Relaxed point defects in In8Te3As6 (Cm)

Each is one defect in a periodic cell, named by the atoms that it adds and removes. Nearby atoms may have rearranged, and its site needn't be the most stable one. Unless it was free, the lattice is the bulk crystal's, which may come from another functional.

Te in place of one As atom (As47In64Te25, charge +1), relaxed in r2SCAN+rVV10:
136
Lattice="0.0061 12.9778 10.5804 -0.0061 12.9778 -10.5804 -14.9306 0 10.5456" pbc="T T T"
Te -0.01 12.976 -8.204
In -1.3 10.746 -7.025
In -4.865 12.974 -7.003
In -1.3 15.201 -7.027
As -1.245 6.491 -4.374
As -1.292 10.855 -4.404
As -4.986 12.978 -4.39
As -1.291 15.104 -4.406
As -1.244 19.466 -4.374
In -2.511 8.668 -3.6
In -6.243 10.793 -3.605
In -6.242 15.158 -3.606
In -2.511 17.284 -3.598
In -10.005 12.977 -3.383
In -2.545 12.977 -3.372
Te -2.652 4.548 -0.792
As -5.825 6.503 -0.794
Te -2.68 8.432 -0.793
Te -6.394 11.041 -0.801
As -9.57 12.981 -0.8
As -2.117 12.982 -0.789
Te -6.396 14.922 -0.799
Te -2.677 17.528 -0.794
As -5.826 19.462 -0.793
Te -2.655 21.411 -0.792
In -7.366 8.471 -0.082
In -11.108 11.008 -0.087
In -3.645 11.003 -0.065
In -11.107 14.951 -0.088
In -3.645 14.957 -0.067
In -7.369 17.492 -0.082
Te -3.716 6.485 2.384
Te -7.452 12.974 2.376
Te -0.002 12.976 2.391
Te -3.715 19.467 2.384
As -3.742 2.166 2.601
As -7.473 4.329 2.593
As -0.012 4.325 2.609
As -7.47 8.64 2.583
As -0.014 8.648 2.613
As -11.213 10.814 2.581
As -3.746 10.812 2.598
As -11.212 15.139 2.58
As -3.745 15.142 2.597
As -7.471 17.314 2.583
As -0.014 17.305 2.614
As -7.472 21.626 2.592
As -0.011 21.628 2.607
As -3.743 23.788 2.601
In -12.502 8.715 3.521
In -5.024 8.708 3.543
In -8.756 10.735 3.511
In -12.366 12.974 3.525
In -8.755 15.212 3.508
In -12.502 17.232 3.523
In -5.025 17.24 3.544
In -5.022 21.686 3.55
In -5.022 4.262 3.552
In -8.61 6.486 3.569
In -1.143 6.481 3.591
In -1.302 10.741 3.561
In -4.871 12.974 3.57
In -1.303 15.207 3.56
In -8.61 19.463 3.568
In -1.143 19.467 3.591
As -12.488 8.602 6.144
As -8.713 10.813 6.139
As -8.712 15.145 6.137
As -12.487 17.354 6.145
As -8.747 2.127 6.165
As -12.483 4.367 6.171
As -5.014 4.363 6.17
As -8.701 6.486 6.186
As -5.007 8.609 6.163
As -1.279 10.852 6.178
As -12.493 12.978 6.15
As -4.96 12.979 6.187
As -1.279 15.107 6.177
As -5.007 17.35 6.163
As -8.7 19.472 6.184
As -12.483 21.591 6.171
As -5.013 21.596 6.168
As -8.748 23.833 6.165
In -9.985 8.653 6.945
In -13.716 10.769 6.944
In -9.994 12.976 6.927
In -13.716 15.182 6.942
In -9.983 17.298 6.946
In -9.97 4.304 6.967
In -2.498 8.668 6.981
In -6.2 10.793 6.975
In -6.2 15.16 6.973
In -2.5 17.284 6.983
In -9.969 21.648 6.965
In -13.74 6.483 7.202
In -6.256 6.487 7.206
In -2.519 12.977 7.214
In -13.739 19.469 7.201
In -6.256 19.468 7.205
Te -13.853 1.949 9.766
Te -10.115 4.538 9.772
As -13.302 6.498 9.783
Te -10.089 8.38 9.758
Te -13.905 11.03 9.757
Te -6.357 11.027 9.778
Te -9.688 12.982 9.755
As -2.08 12.981 9.796
Te -13.907 14.927 9.757
Te -6.357 14.939 9.78
Te -10.087 17.581 9.756
As -13.301 19.464 9.783
Te -10.111 21.423 9.773
Te -13.852 24.011 9.764
In -14.832 4.514 10.491
In -14.872 8.439 10.497
In -7.33 8.465 10.514
In -3.604 11.004 10.521
In -3.604 14.956 10.521
In -14.871 17.519 10.498
In -7.331 17.499 10.517
In -14.833 21.444 10.488
In -11.243 10.791 10.602
In -11.244 15.171 10.601
Te -11.182 6.486 12.954
Te -7.439 12.976 12.968
Te -11.182 19.466 12.952
As -11.21 10.802 13.234
As -11.209 15.152 13.233
In -12.508 8.681 14.138
In -8.73 10.743 14.132
In -8.729 15.205 14.131
In -12.508 17.267 14.139
In -12.379 12.975 14.15
As -12.439 12.979 16.763
In -13.704 10.793 17.54
In -13.704 15.158 17.539

As in place of one Te atom (As49In64Te23, charge -1), relaxed in r2SCAN+rVV10:
136
Lattice="0.0061 12.9778 10.5804 -0.0061 12.9778 -10.5804 -14.9306 0 10.5456" pbc="T T T"
In -1.169 10.971 -7.11
In -1.17 14.976 -7.111
In -4.869 12.975 -7.023
As -1.283 10.867 -4.459
As -1.283 15.092 -4.461
As -1.249 6.492 -4.375
As -4.965 12.979 -4.395
As -1.25 19.466 -4.375
In -2.496 8.697 -3.63
In -6.239 10.802 -3.618
In -6.238 15.151 -3.619
In -2.497 17.256 -3.629
In -10.013 12.977 -3.373
In -2.506 12.977 -3.378
Te -2.656 4.535 -0.79
As -5.847 6.496 -0.788
Te -2.654 8.445 -0.813
Te -6.392 11.03 -0.807
As -9.593 12.981 -0.791
As -2.112 12.982 -0.783
Te -6.394 14.929 -0.806
Te -2.653 17.516 -0.815
As -5.847 19.467 -0.787
Te -2.657 21.425 -0.789
In -7.382 8.468 -0.07
In -3.64 11.003 -0.069
In -3.64 14.958 -0.071
In -7.382 17.491 -0.068
In -11.124 11.007 -0.045
In -11.125 14.951 -0.048
As -14.92 12.978 2.247
Te -3.721 6.49 2.394
Te -7.457 12.975 2.384
Te -3.72 19.464 2.395
As -3.687 2.152 2.622
As -7.463 4.322 2.596
As -0.034 4.275 2.628
As -0.017 8.633 2.613
As -7.489 8.662 2.598
As -3.744 10.812 2.6
As -11.249 10.854 2.611
As -11.249 15.099 2.609
As -3.744 15.142 2.599
As -7.492 17.292 2.598
As -0.017 17.321 2.613
As -7.463 21.632 2.596
As -0.031 21.678 2.628
As -3.687 23.803 2.622
In -5.001 4.233 3.543
In -12.506 8.723 3.511
In -5.036 8.712 3.549
In -8.798 10.758 3.539
In -12.608 12.973 3.48
In -8.798 15.189 3.536
In -12.509 17.224 3.511
In -5.037 17.237 3.549
In -5.001 21.717 3.541
In -8.604 6.483 3.57
In -1.135 6.451 3.588
In -1.294 10.737 3.561
In -4.877 12.974 3.576
In -1.294 15.21 3.557
In -8.605 19.467 3.571
In -1.135 19.499 3.589
As -12.495 8.628 6.144
As -12.449 12.979 6.126
As -12.496 17.331 6.144
As -8.75 2.123 6.161
As -12.488 4.365 6.155
As -5.013 4.364 6.165
As -8.712 6.491 6.189
As -5.014 8.617 6.171
As -8.752 10.855 6.162
As -1.282 10.858 6.182
As -4.977 12.979 6.194
As -8.753 15.104 6.159
As -1.282 15.102 6.179
As -5.015 17.343 6.171
As -8.712 19.467 6.189
As -12.488 21.594 6.155
As -5.012 21.596 6.164
As -8.75 23.836 6.163
In -13.723 10.818 6.945
In -13.723 15.134 6.943
In -9.975 4.302 6.964
In -9.987 8.673 6.956
In -2.501 8.67 6.987
In -6.244 10.793 6.974
In -6.244 15.16 6.971
In -9.988 17.28 6.956
In -2.502 17.283 6.987
In -9.975 21.651 6.964
In -13.733 6.497 7.189
In -6.264 6.484 7.205
In -10.027 12.977 7.178
In -2.538 12.978 7.231
In -13.733 19.457 7.188
In -6.264 19.471 7.205
Te -13.871 1.94 9.782
Te -10.125 4.534 9.77
As -13.31 6.485 9.774
Te -10.123 8.44 9.769
Te -13.858 11.026 9.763
Te -6.385 11.03 9.779
As -9.58 12.981 9.766
As -2.099 12.981 9.813
Te -13.858 14.937 9.764
Te -6.385 14.931 9.78
Te -10.121 17.519 9.767
As -13.31 19.479 9.773
Te -10.126 21.426 9.772
Te -13.868 24.023 9.781
In -14.836 4.51 10.525
In -14.838 8.461 10.49
In -7.372 8.466 10.509
In -11.11 11.005 10.495
In -3.635 11.01 10.547
In -3.633 14.949 10.547
In -11.109 14.954 10.495
In -14.838 17.5 10.491
In -7.371 17.493 10.509
In -14.835 21.451 10.523
Te -11.179 6.492 12.962
Te -14.918 12.975 12.951
Te -7.456 12.976 12.965
Te -11.177 19.461 12.959
As -11.21 10.813 13.165
As -11.209 15.141 13.164
In -12.498 8.711 14.113
In -8.759 10.744 14.121
In -12.338 12.974 14.148
In -8.758 15.204 14.119
In -12.497 17.238 14.113
As -12.446 12.979 16.765
In -13.705 10.792 17.561
In -13.705 15.162 17.557
